Relaxed point defects in Mg3Si2 (P4/mbm)

Each is one defect in a periodic cell, named by the atoms that it adds and removes. Nearby atoms may have rearranged, and its site needn't be the most stable one. Unless it was free, the lattice is the bulk crystal's, which may come from another functional.

One interstitial N atom (Mg36NSi24), relaxed in r2SCAN with the lattice free:
61
Lattice="-6.9045 -6.9045 0 -6.9045 6.9045 0 0 0 -12.0246" pbc="T T T"
Mg -6.907 -6.893 -11.986
Si -7.724 -2.593 -12.002
Si -11.207 -0.807 -12.002
Mg -6.907 0.011 -11.986
Si -2.606 0.829 -12.002
Si -6.089 2.615 -12.002
Mg -8.117 -4.62 -10.026
N -3.454 -3.441 -10.026
Mg -5.356 -2.41 -10.026
Mg -2.424 -1.54 -10.026
Mg -9.18 -1.199 -10.026
Mg -4.633 1.222 -10.026
Mg -11.389 1.562 -10.026
Mg -8.458 2.433 -10.026
Mg -5.696 4.643 -10.026
Mg -6.907 -6.893 -8.065
Mg -6.907 0.011 -8.065
Si -6.144 -4.291 -7.95
Mg -10.359 -3.441 -8.011
Mg -3.454 -3.441 -7.956
Si -7.724 -2.593 -8.049
Si -11.207 -0.807 -8.049
Si -4.304 -0.751 -7.95
Si -9.509 0.773 -7.95
Si -2.606 0.829 -8.049
Si -6.089 2.615 -8.049
Si -7.669 4.313 -7.95
Mg -8.146 -4.673 -6.024
Mg -5.708 -2.213 -6.018
Mg -9.127 -1.229 -6.024
Mg -2.226 -1.187 -6.018
Mg -11.587 1.209 -6.018
Mg -4.686 1.251 -6.024
Mg -8.105 2.235 -6.018
Mg -5.667 4.695 -6.024
Mg -6.907 -6.893 -4.013
Si -6.078 -4.267 -4.013
Mg -10.359 -3.441 -4.013
Mg -3.454 -3.441 -4.013
Si -7.733 -2.629 -4.013
Si -11.171 -0.815 -4.013
Si -4.28 -0.818 -4.013
Mg -6.907 0.011 -4.013
Si -9.533 0.84 -4.013
Si -2.642 0.838 -4.013
Si -6.08 2.652 -4.013
Si -7.735 4.289 -4.013
Mg -8.146 -4.673 -2.003
Mg -5.708 -2.213 -2.009
Mg -9.127 -1.229 -2.003
Mg -2.226 -1.187 -2.009
Mg -11.587 1.209 -2.009
Mg -4.686 1.251 -2.003
Mg -8.105 2.235 -2.009
Mg -5.667 4.695 -2.003
Si -6.144 -4.291 -0.077
Mg -3.454 -3.441 -0.071
Si -4.304 -0.751 -0.077
Si -9.509 0.773 -0.077
Si -7.669 4.313 -0.077
Mg -10.359 -3.441 -0.016
